Relaxed structures: Ti2SnN3Br

One point defect at a time was put into Ti2SnN3Br: N vacancy (5-fold site); N vacancy (6-fold site). The perfect cell has 28 atoms. Its lattice was held, and the atoms relaxed.

A neutral N vacancy (5-fold site) in Ti2SnN3Br (P4/mmm), 28-atom cell, relaxed in PBEsol (Quantum ESPRESSO):
{"group": "I4mm", "cell": {"a": 6.116, "c": 19.392}, "sites": [["Br", "8c", 0.2488, 0.2488, 0.2516], ["N", "2a", 0, 0, 0.1194], ["N", "2a", 0, 0, 0.621], ["N", "2a", 0, 0, 0.8849], ["N", "4b", 0, 0.5, 0.114], ["N", "4b", 0, 0.5, 0.3857], ["N", "8c", 0.2475, 0.2475, 0.5013], ["Sn", "2a", 0, 0, 0.0102], ["Sn", "2a", 0, 0, 0.4607], ["Sn", "4b", 0, 0.5, 0.0013], ["Ti", "8c", 0.2311, 0.2311, 0.8773], ["Ti", "8c", 0.2388, 0.2388, 0.6235]]}

A neutral N vacancy (6-fold site) in Ti2SnN3Br (P4/mmm), 28-atom cell, relaxed in PBEsol (Quantum ESPRESSO):
{"group": "I4/mmm", "cell": {"a": 6.116, "c": 19.392}, "sites": [["Br", "4d", 0, 0.5, 0.25], ["Br", "4e", 0, 0, 0.2511], ["N", "2b", 0, 0, 0.5], ["N", "4c", 0, 0.5, 0], ["N", "16m", 0.2493, 0.2493, 0.3829], ["Sn", "8h", 0.2385, 0.2385, 0], ["Ti", "4e", 0, 0, 0.128], ["Ti", "4e", 0, 0, 0.3806], ["Ti", "8g", 0, 0.5, 0.1238]]}
